Relaxed structures from a DFT study of the I2 stacking fault on (0001) in a random wurtzite Zn0.833Mg0.167O alloy

They can include metastable forms and reference structures, such as a clean host or a free molecule. Learned potentials proposed many of the starting structures, and made any amorphous part.

The alloy (Mg12O72Zn60), relaxed in r2SCAN:
144
Lattice="9.7194 -5.6115 0 0 11.223 0 -1.6199 -0.9353 15.6258" pbc="T T T"
Zn 4.867 -2.801 0.319
Zn 8.113 -2.815 0.311
Mg -0.007 -0.005 0.316
Zn 3.243 0.006 0.313
Zn 6.48 -0.013 0.322
Mg 1.62 2.814 0.33
Zn 4.846 2.801 0.326
Zn 8.085 2.801 0.316
Zn 0.002 5.614 0.317
Zn 3.234 5.621 0.314
Zn 6.475 5.604 0.323
Zn 1.617 8.421 0.309
O 4.849 -2.795 2.299
O 8.111 -2.807 2.299
O 0.008 -0.002 2.286
O 3.248 -0.009 2.298
O 6.469 -0.003 2.303
O 1.621 2.806 2.298
O 4.853 2.797 2.313
O 8.094 2.798 2.302
O -0.004 5.603 2.303
O 3.236 5.619 2.299
O 6.486 5.616 2.311
O 1.619 8.421 2.294
Zn 8.12 -4.675 2.934
Mg 3.227 -1.872 2.92
Zn 6.489 -1.881 2.916
Zn 1.628 0.932 2.928
Mg 4.855 0.928 2.924
Zn 8.095 0.923 2.929
Zn 6.476 3.74 2.928
Zn 3.234 3.752 2.935
Zn 1.608 6.553 2.918
Zn 4.859 6.558 2.92
Zn -0.006 9.349 2.923
Zn 0.008 3.736 2.95
O 8.102 -4.674 4.907
O 3.234 -1.869 4.885
O 6.475 -1.879 4.899
O 1.633 0.938 4.905
O 4.856 0.939 4.888
O 8.091 0.937 4.911
O 0.004 3.742 4.927
O 3.251 3.74 4.911
O 6.466 3.75 4.906
O 4.864 6.545 4.899
O 1.616 6.556 4.898
O 0.001 9.362 4.9
Zn 4.844 -2.809 5.524
Zn 8.095 -2.808 5.541
Zn 0.01 0.013 5.528
Zn 3.252 -0.009 5.538
Zn 6.46 -0.01 5.527
Zn 1.634 2.807 5.541
Mg 4.865 2.795 5.521
Zn 8.092 2.822 5.516
Zn 0.002 5.625 5.536
Zn 3.234 5.619 5.516
Mg 6.486 5.617 5.509
Zn 1.62 8.426 5.534
O 4.851 -2.806 7.501
O 8.102 -2.798 7.52
O 0.002 0.01 7.506
O 3.241 -0.004 7.512
O 6.483 0.007 7.504
O 1.627 2.806 7.522
O 4.87 2.803 7.487
O 8.097 2.811 7.496
O -0.01 5.615 7.511
O 3.242 5.613 7.497
O 6.478 5.615 7.478
O 1.617 8.421 7.508
Zn 8.087 -4.68 8.133
Zn 3.236 -1.874 8.144
Zn 6.464 -1.865 8.124
Zn 1.626 0.931 8.147
Zn 4.861 0.937 8.133
Mg 8.098 0.95 8.11
Mg 0.009 3.749 8.112
Zn 3.263 3.74 8.129
Zn 6.481 3.754 8.127
Zn 1.618 6.544 8.121
Zn 4.864 6.544 8.128
Zn -0.008 9.361 8.123
O 8.101 -4.668 10.108
O 3.238 -1.875 10.121
O 6.484 -1.869 10.104
O 1.617 0.949 10.127
O 4.857 0.94 10.108
O 8.096 0.933 10.081
O -0.001 3.729 10.082
O 3.244 3.746 10.104
O 6.485 3.739 10.102
O 1.62 6.539 10.101
O 4.871 6.547 10.103
O -0.005 9.347 10.101
Zn 4.871 -2.805 10.731
Mg 8.101 -2.798 10.717
Zn -0.007 -0.011 10.732
Zn 3.239 0.001 10.739
Zn 6.478 0.003 10.728
Mg 1.623 2.83 10.719
Zn 4.863 2.815 10.731
Zn 8.099 2.792 10.735
Zn -0.009 5.597 10.716
Zn 3.251 5.617 10.726
Zn 6.492 5.606 10.733
Zn 1.609 8.406 10.731
O 4.866 -2.811 12.708
O 8.11 -2.81 12.687
O 0.01 0.003 12.711
O 3.233 -0.011 12.715
O 6.479 -0.006 12.706
O 1.619 2.802 12.687
O 4.852 2.802 12.709
O 8.095 2.803 12.708
O -0.004 5.611 12.697
O 3.241 5.614 12.706
O 6.486 5.604 12.71
O 1.627 8.421 12.706
Zn 8.102 -4.675 13.342
Mg 3.252 -1.878 13.317
Zn 6.495 -1.884 13.331
Mg 1.63 0.943 13.323
Zn 4.854 0.926 13.329
Zn 8.097 0.931 13.333
Zn 0.008 3.743 13.337
Zn 3.226 3.743 13.335
Zn 6.469 3.731 13.341
Zn 4.868 6.542 13.332
Zn 1.613 6.55 13.324
Zn 0 9.349 13.328
O 8.117 -4.685 15.325
O 3.24 -1.872 15.291
O 6.483 -1.875 15.314
O 1.605 0.944 15.299
O 4.849 0.928 15.317
O 8.094 0.936 15.314
O 0 3.738 15.317
O 3.234 3.739 15.319
O 6.48 3.739 15.322
O 4.864 6.542 15.318
O 1.621 6.552 15.309
O -0.008 9.359 15.314

The alloy (Mg12O72Zn60), relaxed in r2SCAN:
144
Lattice="9.7194 -5.6115 0 0 11.223 0 0 1.8705 15.6253" pbc="T T T"
Zn 8.097 -2.815 0.324
Zn 3.243 0.009 0.309
Zn 6.482 -0.007 0.32
Mg 1.615 2.799 0.325
Zn 4.849 2.8 0.315
Zn 8.104 2.794 0.321
Zn 0.013 5.603 0.311
Mg 3.237 5.623 0.321
Zn 6.473 5.61 0.326
Zn 9.71 5.61 0.316
Zn 1.623 8.424 0.315
Zn 4.851 8.433 0.314
O 8.106 -2.801 2.312
O 3.24 0.004 2.29
O 6.468 0.008 2.3
O 1.627 2.803 2.292
O 4.866 2.795 2.3
O 8.089 2.803 2.303
O 0.011 5.61 2.299
O 3.24 5.613 2.292
O 6.475 5.603 2.314
O 9.716 5.605 2.302
O 1.616 8.41 2.301
O 4.855 8.425 2.297
Zn 6.479 -1.861 2.922
Zn 1.616 0.931 2.926
Mg 4.847 0.932 2.923
Zn 8.107 0.925 2.915
Zn 0.02 3.743 2.937
Zn 3.249 3.741 2.928
Mg 6.473 3.733 2.921
Zn 9.714 3.728 2.929
Zn 1.628 6.543 2.948
Zn 8.097 6.545 2.929
Zn 4.853 6.557 2.932
Zn 3.227 9.359 2.917
O 6.484 -1.873 4.9
O 1.622 0.944 4.902
O 4.854 0.936 4.887
O 8.095 0.927 4.899
O 0.003 3.744 4.909
O 3.253 3.745 4.905
O 6.475 3.744 4.886
O 9.711 3.743 4.911
O 1.624 6.549 4.925
O 4.87 6.546 4.908
O 8.087 6.556 4.907
O 3.236 9.363 4.896
Mg 8.106 -2.8 5.51
Zn 3.24 0.008 5.536
Zn 6.464 -0.003 5.525
Zn 9.715 -0.001 5.54
Zn 1.63 2.82 5.528
Zn 4.871 2.797 5.537
Zn 8.08 2.796 5.526
Zn 3.254 5.614 5.541
Mg 6.484 5.601 5.519
Zn 9.713 5.628 5.517
Zn 1.622 8.431 5.536
Zn 4.853 8.424 5.516
O 8.097 -2.802 7.479
O 3.237 0.003 7.509
O 6.471 -0.001 7.502
O 1.622 2.816 7.507
O 4.861 2.801 7.512
O 8.104 2.812 7.503
O 0.003 5.62 7.52
O 3.246 5.613 7.522
O 6.49 5.609 7.486
O 9.718 5.616 7.497
O 1.61 8.42 7.51
O 4.861 8.418 7.497
Zn 6.483 -1.873 8.129
Zn 9.707 -1.874 8.133
Zn 1.612 0.944 8.123
Zn 4.856 0.932 8.145
Zn 8.084 0.94 8.124
Zn 3.246 3.737 8.146
Zn 6.481 3.743 8.132
Zn 4.883 6.546 8.129
Mg 1.629 6.555 8.113
Zn 8.101 6.559 8.126
Zn 3.237 9.349 8.123
Mg -0.001 9.366 8.11
O 6.489 -1.87 10.103
O 1.615 0.93 10.101
O 4.858 0.931 10.121
O 8.105 0.936 10.104
O 0 3.749 10.108
O 6.478 3.746 10.107
O 9.717 3.737 10.081
O 3.238 3.756 10.127
O 1.619 6.535 10.083
O 8.105 6.545 10.101
O 4.864 6.553 10.104
O 3.239 9.345 10.103
Zn 8.109 -2.812 10.73
Zn 3.228 -0.011 10.732
Zn 6.491 0.001 10.732
Zn 1.613 2.796 10.729
Zn 4.86 2.808 10.737
Zn 8.098 2.808 10.729
Mg 0.002 5.619 10.719
Mg 3.243 5.637 10.72
Zn 6.483 5.621 10.73
Zn 9.718 5.597 10.733
Zn 1.611 8.401 10.72
Zn 4.87 8.423 10.73
O 8.1 -2.814 12.708
O 3.244 0.008 12.708
O 6.486 -0.005 12.709
O 1.627 2.81 12.709
O 4.856 2.797 12.712
O 8.101 2.797 12.706
O 0.01 5.605 12.689
O 3.241 5.609 12.687
O 6.476 5.609 12.707
O 9.714 5.606 12.707
O 1.619 8.412 12.7
O 4.858 8.42 12.708
Zn 6.484 -1.875 13.335
Zn 9.716 -1.877 13.337
Zn 1.613 0.935 13.325
Mg 4.872 0.931 13.314
Zn 8.114 0.919 13.335
Mg 3.25 3.749 13.316
Zn 6.478 3.733 13.327
Zn 1.625 6.542 13.344
Zn 4.853 6.546 13.339
Zn 8.094 6.539 13.34
Zn 0 9.346 13.333
Zn 3.231 9.362 13.329
O 6.474 -1.871 15.321
O 1.616 0.939 15.312
O 4.86 0.941 15.29
O 8.105 0.93 15.318
O 0.002 3.742 15.32
O 3.225 3.749 15.29
O 6.478 3.738 15.313
O 1.636 6.535 15.325
O 8.092 6.541 15.321
O 4.848 6.551 15.322
O 0.004 9.348 15.314
O 3.238 9.351 15.314

The alloy (Mg12O72Zn60), relaxed in r2SCAN:
144
Lattice="9.7194 -5.6115 0 0 11.223 0 1.6199 -0.9353 15.6262" pbc="T T T"
Zn 4.854 -2.795 0.308
Zn 8.11 -2.811 0.32
Mg 3.238 0 0.324
Zn 6.469 -0.006 0.313
Zn 9.728 -0.012 0.322
Zn 1.646 2.791 0.31
Mg 4.855 2.812 0.327
Zn 8.093 2.803 0.326
Zn 3.242 5.617 0.316
Zn 6.472 5.619 0.313
Zn 9.72 5.604 0.323
Zn 1.61 8.417 0.315
O 9.727 -5.607 2.311
O 4.858 -2.802 2.291
O 8.09 -2.797 2.301
O 3.248 -0.001 2.291
O 6.486 -0.012 2.299
O 9.711 -0.003 2.303
O 1.633 2.804 2.297
O 4.86 2.806 2.295
O 8.095 2.797 2.314
O 3.236 5.604 2.302
O 6.476 5.617 2.298
O 1.616 8.411 2.301
Zn 8.099 -4.668 2.921
Mg 6.467 -1.874 2.921
Zn 9.729 -1.882 2.915
Zn 1.64 0.937 2.937
Zn 4.87 0.933 2.93
Mg 8.093 0.927 2.92
Zn 3.248 3.737 2.95
Zn 9.717 3.74 2.928
Zn 6.474 3.75 2.934
Zn 1.615 6.535 2.929
Zn 4.848 6.553 2.916
Zn 3.235 9.349 2.925
O 8.105 -4.679 4.9
O 3.242 -1.861 4.901
O 6.475 -1.87 4.886
O 9.716 -1.879 4.898
O 1.623 0.938 4.909
O 4.873 0.939 4.906
O 8.095 0.938 4.885
O 3.244 3.743 4.927
O 6.491 3.739 4.91
O 9.707 3.75 4.906
O 1.612 6.549 4.911
O 4.856 6.557 4.896
Mg 9.726 -5.606 5.509
Zn 4.861 -2.797 5.536
Zn 8.084 -2.809 5.524
Zn 3.25 0.013 5.529
Zn 6.492 -0.01 5.538
Zn 9.7 -0.01 5.525
Zn 1.616 2.804 5.541
Zn 4.875 2.807 5.543
Mg 8.105 2.794 5.519
Zn 3.242 5.625 5.536
Zn 6.474 5.618 5.516
Zn 1.613 8.434 5.517
O 9.717 -5.608 7.479
O 4.857 -2.802 7.509
O 8.09 -2.806 7.501
O 3.242 0.009 7.507
O 6.481 -0.005 7.512
O 9.723 0.008 7.502
O 1.622 2.814 7.52
O 4.866 2.807 7.523
O 8.11 2.803 7.486
O 3.23 5.615 7.51
O 6.48 5.613 7.497
O 1.617 8.423 7.497
Zn 8.103 -4.679 8.127
Zn 3.231 -1.862 8.123
Zn 6.475 -1.873 8.146
Zn 9.703 -1.865 8.122
Zn 1.607 0.931 8.133
Zn 4.866 0.931 8.147
Zn 8.1 0.938 8.134
Mg 3.249 3.75 8.112
Zn 6.504 3.74 8.129
Zn 9.72 3.753 8.127
Zn 4.857 6.544 8.122
Mg 1.618 6.561 8.11
O 8.11 -4.675 10.101
O 6.476 -1.873 10.123
O 9.725 -1.868 10.101
O 1.62 0.943 10.108
O 4.857 0.949 10.128
O 8.095 0.941 10.109
O 3.239 3.73 10.082
O 6.485 3.747 10.104
O 9.724 3.738 10.103
O 1.616 6.544 10.08
O 4.857 6.541 10.103
O 3.234 9.345 10.101
Zn 9.73 -5.618 10.73
Zn 8.111 -2.803 10.728
Zn 3.233 -0.013 10.729
Zn 6.478 0.004 10.744
Zn 9.716 0.004 10.729
Mg 1.621 2.814 10.716
Mg 4.864 2.831 10.717
Zn 8.102 2.815 10.735
Zn 3.229 5.597 10.718
Zn 6.49 5.619 10.725
Zn 1.618 8.402 10.735
Zn 4.847 8.407 10.736
O 4.863 -2.799 12.711
O 8.108 -2.809 12.703
O 3.246 -0.002 12.709
O 6.47 -0.005 12.719
O 9.717 -0.008 12.706
O 1.629 2.8 12.686
O 4.861 2.806 12.684
O 8.092 2.805 12.713
O 3.233 5.608 12.699
O 6.479 5.62 12.703
O 9.723 5.604 12.708
O 1.612 8.409 12.709
Zn 8.108 -4.677 13.33
Mg 6.496 -1.878 13.314
Zn 9.735 -1.885 13.334
Zn 1.623 0.932 13.333
Mg 4.857 0.949 13.321
Zn 8.097 0.926 13.336
Zn 3.246 3.737 13.332
Zn 9.714 3.735 13.342
Zn 6.466 3.753 13.335
Zn 1.615 6.538 13.339
Zn 4.848 6.551 13.325
Zn 3.228 9.346 13.334
O 8.101 -4.67 15.314
O 3.245 -1.869 15.321
O 6.466 -1.864 15.289
O 9.72 -1.873 15.315
O 1.629 0.932 15.317
O 4.881 0.924 15.297
O 8.089 0.939 15.323
O 3.245 3.734 15.313
O 6.478 3.736 15.318
O 9.716 3.74 15.324
O 1.614 6.539 15.32
O 4.854 6.548 15.31

The alloy (Mg12O72Zn60), relaxed in r2SCAN:
144
Lattice="9.7194 -5.6115 0 0 11.223 0 0 -1.8705 15.626" pbc="T T T"
Zn 8.1 -4.67 0.307
Zn 3.237 -1.873 0.306
Zn 6.473 -1.869 0.317
Zn 9.714 -1.867 0.311
Mg 1.623 0.932 0.296
Zn 4.837 0.938 0.304
Zn 8.099 0.94 0.312
Mg 3.245 3.735 0.301
Zn 6.484 3.741 0.305
Zn 1.616 6.542 0.308
Zn 4.865 6.535 0.302
Zn 0.005 9.35 0.307
O 8.097 -4.68 2.291
O 3.25 -1.872 2.289
O 6.466 -1.873 2.296
O 1.622 0.942 2.271
O 4.868 0.928 2.289
O 8.096 0.931 2.294
O 0.001 3.741 2.3
O 3.234 3.735 2.275
O 6.477 3.731 2.289
O 4.856 6.546 2.286
O 1.621 6.55 2.293
O 0.001 9.359 2.291
Mg 4.857 -2.818 2.914
Zn 8.092 -2.806 2.911
Zn 0.012 0.012 2.924
Zn 3.235 0.006 2.914
Mg 6.484 -0.009 2.912
Zn 1.622 2.803 2.94
Zn 4.845 2.801 2.923
Zn 8.108 2.802 2.921
Zn 0.002 5.617 2.925
Zn 3.24 5.6 2.915
Zn 6.47 5.604 2.913
Zn 1.624 8.428 2.913
O 4.856 -2.805 4.883
O 8.094 -2.812 4.901
O -0.001 0.002 4.904
O 3.251 0.004 4.899
O 6.476 0.01 4.882
O 9.712 0.005 4.913
O 1.625 2.806 4.922
O 4.874 2.8 4.906
O 8.085 2.817 4.906
O 3.239 5.618 4.898
O 6.487 5.605 4.899
O 1.622 8.429 4.899
Zn 6.464 -3.747 5.524
Zn 9.714 -3.742 5.537
Zn 1.629 -0.919 5.526
Zn 4.871 -0.942 5.533
Zn 8.079 -0.942 5.526
Zn 3.256 1.871 5.54
Mg 6.486 1.861 5.535
Zn 9.713 1.891 5.515
Zn 1.622 4.688 5.534
Zn 4.857 4.678 5.515
Mg 8.107 4.682 5.522
Zn 3.24 7.491 5.532
O 6.47 -3.742 7.5
O 1.623 -0.924 7.505
O 4.86 -0.939 7.509
O 8.103 -0.928 7.502
O 0.004 1.878 7.518
O 3.247 1.87 7.521
O 6.49 1.868 7.497
O 1.61 4.678 7.509
O 4.862 4.675 7.497
O 8.099 4.681 7.488
O -0.001 7.489 7.497
O 3.237 7.485 7.505
Zn 9.711 -5.613 8.136
Zn 4.855 -2.809 8.142
Zn 8.084 -2.801 8.12
Zn 3.246 -0.004 8.15
Zn 6.48 -0.001 8.135
Mg 1.63 2.813 8.113
Zn 4.88 2.804 8.134
Zn 8.104 2.817 8.131
Mg -0.001 5.626 8.107
Zn 3.237 5.608 8.118
Zn 6.482 5.61 8.13
Zn 1.613 8.428 8.123
O 4.857 -2.809 10.119
O 8.104 -2.804 10.1
O 0.004 0.008 10.112
O 3.236 0.015 10.132
O 6.476 0.004 10.109
O 9.717 -0.004 10.078
O 1.62 2.793 10.084
O 4.862 2.81 10.109
O 8.105 2.804 10.104
O 3.238 5.605 10.099
O 6.49 5.614 10.103
O 1.617 8.413 10.102
Zn 6.49 -3.737 10.73
Zn 1.613 -0.947 10.739
Zn 4.859 -0.935 10.741
Zn 8.098 -0.933 10.726
Mg 0.001 1.88 10.717
Mg 3.242 1.895 10.728
Zn 6.483 1.879 10.73
Zn 1.61 4.661 10.715
Zn 4.869 4.683 10.725
Zn 8.11 4.672 10.729
Zn 0.001 7.467 10.731
Zn 3.229 7.47 10.733
O 6.484 -3.742 12.706
O 1.627 -0.936 12.723
O 4.854 -0.946 12.717
O 8.1 -0.943 12.703
O 0.006 1.869 12.686
O 3.24 1.869 12.699
O 6.478 1.868 12.707
O 9.715 1.862 12.704
O 1.616 4.672 12.696
O 4.86 4.682 12.703
O 8.102 4.671 12.706
O 3.247 7.484 12.709
Zn 9.715 -5.608 13.336
Mg 4.871 -2.814 13.32
Zn 8.111 -2.818 13.333
Mg 3.25 0.006 13.321
Zn 6.477 -0.008 13.326
Zn 9.717 -0.007 13.331
Zn 1.619 2.805 13.339
Zn 4.857 2.813 13.332
Zn 8.098 2.801 13.334
Zn 3.231 5.611 13.325
Zn 6.487 5.611 13.327
Zn 1.614 8.403 13.328
O 4.857 -2.807 15.29
O 8.096 -2.804 15.31
O 0.005 0 15.313
O 3.225 0.007 15.29
O 6.475 -0.003 15.306
O 1.625 2.799 15.314
O 4.857 2.797 15.308
O 8.103 2.807 15.309
O -0.001 5.61 15.306
O 3.239 5.605 15.305
O 6.478 5.613 15.305
O 1.62 8.42 15.308

The alloy (Mg12O72Zn60), relaxed in r2SCAN:
144
Lattice="9.7194 -5.6115 0 0 11.223 0 1.6199 0.9353 15.626" pbc="T T T"
Zn 6.467 -1.874 0.309
Zn 9.711 -1.87 0.304
Mg 1.624 0.932 0.294
Zn 4.836 0.941 0.301
Zn 8.095 0.931 0.314
Mg 3.245 3.741 0.3
Zn 6.48 3.747 0.307
Zn 9.734 3.738 0.312
Zn 1.615 6.541 0.315
Zn 4.863 6.543 0.306
Zn 8.101 6.551 0.307
Zn 3.242 9.347 0.306
O 6.475 -1.87 2.288
O 9.719 -1.876 2.291
O 1.621 0.942 2.268
O 4.866 0.935 2.287
O 8.086 0.932 2.295
O 3.241 3.745 2.274
O 6.491 3.732 2.292
O 9.718 3.737 2.295
O 1.62 6.547 2.3
O 4.853 6.542 2.292
O 8.1 6.538 2.291
O 3.24 9.358 2.291
Zn 8.09 -2.812 2.914
Zn 3.237 0.014 2.916
Mg 6.474 -0.009 2.912
Zn 9.71 -0.003 2.911
Zn 1.631 2.809 2.926
Zn 4.857 2.812 2.914
Mg 8.108 2.795 2.912
Zn 3.236 5.605 2.939
Zn 6.471 5.605 2.919
Zn 9.735 5.611 2.923
Zn 1.624 8.423 2.925
Zn 4.859 8.412 2.913
O 8.107 -2.812 4.9
O 3.24 0.012 4.899
O 6.475 0.002 4.882
O 9.713 -0.007 4.901
O 1.619 2.806 4.904
O 4.871 2.81 4.899
O 8.097 2.815 4.883
O 3.244 5.611 4.923
O 6.495 5.605 4.905
O 9.705 5.623 4.906
O 1.613 8.422 4.913
O 4.858 8.425 4.898
Mg 9.726 -3.735 5.524
Zn 4.859 -0.926 5.531
Zn 8.082 -0.941 5.524
Zn 3.25 1.887 5.527
Zn 6.492 1.864 5.533
Zn 9.7 1.863 5.526
Zn 1.614 4.674 5.537
Zn 4.876 4.678 5.539
Mg 8.106 4.667 5.535
Zn 3.242 7.493 5.533
Zn 6.475 7.483 5.514
Zn 1.613 10.308 5.517
O 9.719 -3.736 7.489
O 4.856 -0.932 7.505
O 8.09 -0.936 7.5
O 3.243 1.882 7.506
O 6.48 1.868 7.509
O 9.723 1.878 7.502
O 1.623 4.684 7.519
O 4.867 4.676 7.521
O 8.11 4.674 7.497
O 3.23 7.484 7.509
O 6.482 7.481 7.497
O 1.619 10.295 7.498
Zn 8.101 -2.807 8.129
Zn 3.234 0.01 8.124
Zn 6.475 -0.002 8.142
Zn 9.704 0.005 8.12
Zn 1.611 2.804 8.137
Zn 4.867 2.802 8.15
Zn 8.1 2.805 8.135
Mg 3.25 5.619 8.112
Zn 6.5 5.61 8.134
Zn 9.724 5.623 8.132
Mg 1.62 8.431 8.107
Zn 4.857 8.415 8.117
O 8.109 -2.804 10.103
O 3.236 -0.004 10.103
O 6.476 -0.003 10.119
O 9.724 0.002 10.1
O 1.624 2.814 10.112
O 4.857 2.821 10.132
O 8.096 2.81 10.109
O 3.24 5.599 10.083
O 6.482 5.616 10.109
O 9.726 5.609 10.105
O 1.617 8.414 10.077
O 4.858 8.411 10.098
Zn 9.73 -3.746 10.729
Zn 4.849 -0.947 10.733
Zn 8.11 -0.932 10.729
Zn 3.234 1.859 10.739
Zn 6.479 1.872 10.742
Zn 9.719 1.874 10.726
Mg 1.621 4.686 10.716
Mg 4.862 4.702 10.728
Zn 8.103 4.685 10.732
Zn 3.23 7.468 10.716
Zn 6.488 7.489 10.724
Zn 1.621 10.272 10.732
O 9.722 -3.748 12.705
O 4.867 -0.934 12.709
O 8.103 -0.938 12.706
O 3.248 1.87 12.723
O 6.474 1.861 12.718
O 9.719 1.864 12.703
O 1.626 4.674 12.685
O 4.86 4.676 12.699
O 8.098 4.675 12.708
O 3.235 7.479 12.696
O 6.479 7.488 12.702
O 1.616 10.278 12.705
Zn 8.106 -2.808 13.326
Zn 3.235 -0.014 13.328
Mg 6.49 -0.007 13.318
Zn 9.73 -0.012 13.33
Zn 1.616 2.808 13.333
Mg 4.87 2.813 13.321
Zn 8.098 2.8 13.327
Zn 3.238 5.612 13.339
Zn 6.477 5.621 13.332
Zn 9.72 5.606 13.336
Zn 1.617 8.409 13.335
Zn 4.85 8.417 13.326
O 8.098 -2.808 15.305
O 3.244 0.002 15.307
O 6.476 0.001 15.289
O 9.713 -0.003 15.305
O 1.625 2.803 15.309
O 4.844 2.817 15.29
O 8.095 2.805 15.307
O 3.243 5.606 15.314
O 6.477 5.609 15.308
O 9.727 5.61 15.311
O 1.617 8.413 15.311
O 4.857 8.41 15.307

The alloy (Mg12O72Zn60), relaxed in r2SCAN:
144
Lattice="9.7194 -5.6115 0 0 11.223 0 -1.6199 0.9353 15.6265" pbc="T T T"
Zn 8.097 -4.663 0.306
Zn 6.465 -1.864 0.314
Mg 1.616 0.935 0.289
Zn 4.841 0.934 0.307
Zn 8.09 0.939 0.317
Zn -0.011 3.749 0.305
Mg 3.24 3.742 0.295
Zn 6.489 3.751 0.309
Zn 1.61 6.539 0.309
Zn 4.864 6.541 0.306
Zn 0.006 9.349 0.309
Zn 3.239 9.337 0.304
O 8.103 -4.671 2.29
O 3.238 -1.87 2.287
O 6.477 -1.875 2.293
O 1.637 0.93 2.265
O 4.844 0.933 2.293
O 8.099 0.936 2.301
O 0.007 3.744 2.292
O 3.259 3.728 2.269
O 6.477 3.735 2.294
O 1.617 6.539 2.294
O 4.859 6.536 2.29
O 0.003 9.357 2.294
Zn 8.107 -2.797 2.922
Zn 0.014 0.016 2.912
Mg 3.237 -0.012 2.921
Zn 6.468 0 2.91
Zn 1.632 2.802 2.91
Mg 4.868 2.794 2.92
Zn 8.104 2.814 2.924
Zn -0.003 5.61 2.936
Zn 3.233 5.592 2.92
Zn 6.491 5.606 2.921
Zn 1.623 8.41 2.912
Zn 4.849 8.406 2.915
O 8.099 -2.805 4.903
O 0.004 0.011 4.896
O 3.237 0 4.888
O 6.474 -0.007 4.9
O 1.635 2.807 4.895
O 4.858 2.813 4.888
O 8.094 2.81 4.913
O 0.005 5.611 4.922
O 3.256 5.603 4.904
O 6.466 5.622 4.905
O 1.62 8.424 4.897
O 4.868 8.41 4.9
Mg 6.488 -3.736 5.523
Zn 1.62 -0.928 5.534
Zn 4.846 -0.943 5.526
Zn 8.096 -0.938 5.536
Zn 0.011 1.887 5.524
Zn 3.253 1.863 5.537
Zn 6.463 1.862 5.528
Zn 1.636 4.675 5.537
Mg 4.868 4.666 5.537
Zn 8.095 4.697 5.514
Zn 0.004 7.493 5.533
Zn 3.237 7.481 5.513
O 6.479 -3.737 7.488
O 1.617 -0.932 7.507
O 4.85 -0.936 7.502
O 8.103 -0.928 7.518
O 0.004 1.882 7.504
O 3.24 1.867 7.511
O 6.484 1.878 7.503
O 1.627 4.675 7.519
O 4.871 4.674 7.498
O 8.099 4.683 7.496
O -0.009 7.484 7.509
O 3.242 7.48 7.496
Zn 8.092 -2.808 8.136
Zn -0.006 0.011 8.123
Zn 3.235 -0.003 8.143
Zn 6.464 0.005 8.121
Zn 4.861 2.805 8.136
Mg 8.1 2.821 8.107
Mg 0.011 5.618 8.111
Zn 3.26 5.609 8.134
Zn 6.485 5.623 8.132
Zn 1.618 8.414 8.118
Zn 4.862 8.415 8.129
Zn 1.626 2.802 8.151
O 4.869 -2.803 10.102
O 8.103 -2.797 10.112
O 3.236 -0.003 10.12
O 6.483 0.003 10.101
O 1.616 2.821 10.133
O 4.856 2.811 10.11
O 8.096 2.803 10.077
O 0.001 5.599 10.083
O 3.242 5.616 10.108
O 6.485 5.61 10.105
O 1.618 8.411 10.099
O -0.004 11.219 10.103
Zn 6.49 -3.745 10.728
Zn 4.87 -0.931 10.73
Mg 8.1 -0.925 10.715
Zn -0.007 1.859 10.74
Zn 3.239 1.872 10.742
Zn 6.478 1.874 10.728
Mg 1.622 4.701 10.729
Zn 4.863 4.686 10.732
Zn 8.1 4.661 10.732
Zn -0.01 7.468 10.714
Zn 3.249 7.489 10.724
Zn 1.609 10.276 10.733
O 1.625 -0.935 12.709
O 4.862 -0.936 12.706
O 8.102 -0.935 12.684
O 0.007 1.871 12.724
O 3.234 1.861 12.718
O 6.477 1.865 12.705
O 1.62 4.675 12.7
O 4.858 4.676 12.709
O 8.094 4.668 12.705
O -0.008 7.48 12.694
O 3.239 7.488 12.702
O 6.48 7.478 12.704
Zn 4.865 -2.805 13.327
Zn 8.094 -2.801 13.331
Mg 3.248 -0.007 13.318
Zn 6.488 -0.01 13.333
Mg 1.63 2.813 13.323
Zn 4.856 2.801 13.329
Zn 8.094 2.799 13.335
Zn -0.003 5.612 13.335
Zn 3.238 5.62 13.334
Zn 6.478 5.609 13.335
Zn 1.609 8.415 13.324
Zn -0.006 11.209 13.33
O 4.856 -2.801 15.306
O 8.101 -2.801 15.308
O 0.001 0.001 15.309
O 3.232 -0.002 15.288
O 6.47 0.004 15.31
O 1.605 2.814 15.291
O 4.852 2.808 15.311
O 8.093 2.803 15.311
O 0 5.606 15.309
O 3.239 5.607 15.309
O 6.487 5.618 15.31
O 1.615 8.404 15.303
